Relaxed crystal structures

Ga2Ti2O7 (P2/m), relaxed in r2SCAN:
{"group": "P2/m", "cell": {"a": 15.398, "b": 2.987, "c": 10.372, "beta": 90.04}, "sites": [["Ti", "1a", 0, 0, 0], ["Ti", "1g", 0.5, 0, 0.5], ["Ti", "2n", 0.4391, 0.5, 0.8021], ["Ti", "2m", 0.1302, 0, 0.4008], ["Ti", "2n", 0.0662, 0.5, 0.6999], ["Ga", "2m", 0.3707, 0, 0.084], ["Ga", "2n", 0.3233, 0.5, 0.3724], ["Ga", "2n", 0.192, 0.5, 0.1155], ["Ga", "2m", 0.2446, 0, 0.8267], ["O", "2n", 0.32, 0.5, 0.1928], ["O", "2n", 0.3987, 0.5, 0.9738], ["O", "2m", 0.379, 0, 0.4304], ["O", "2m", 0.357, 0, 0.7655], ["O", "2m", 0.4824, 0, 0.1717], ["O", "2n", 0.5283, 0.5, 0.3874], ["O", "2m", 0.2441, 0, 0.0076], ["O", "2m", 0.167, 0, 0.2281], ["O", "2n", 0.1882, 0.5, 0.7707], ["O", "2n", 0.2115, 0.5, 0.4361], ["O", "2n", 0.079, 0.5, 0.0342], ["O", "2m", 0.0386, 0, 0.8159], ["O", "2n", 0.0515, 0.5, 0.3711], ["O", "2m", 0.0972, 0, 0.5892]]}

ZnTiO3 (R-3), relaxed in HSEsol:
{"group": "R-3", "cell": {"a": 5.028, "c": 13.752}, "sites": [["Zn", "6c", 0, 0, 0.1391], ["Ti", "6c", 0, 0, 0.3534], ["O", "18f", 0.0166, 0.3715, 0.9213]]}
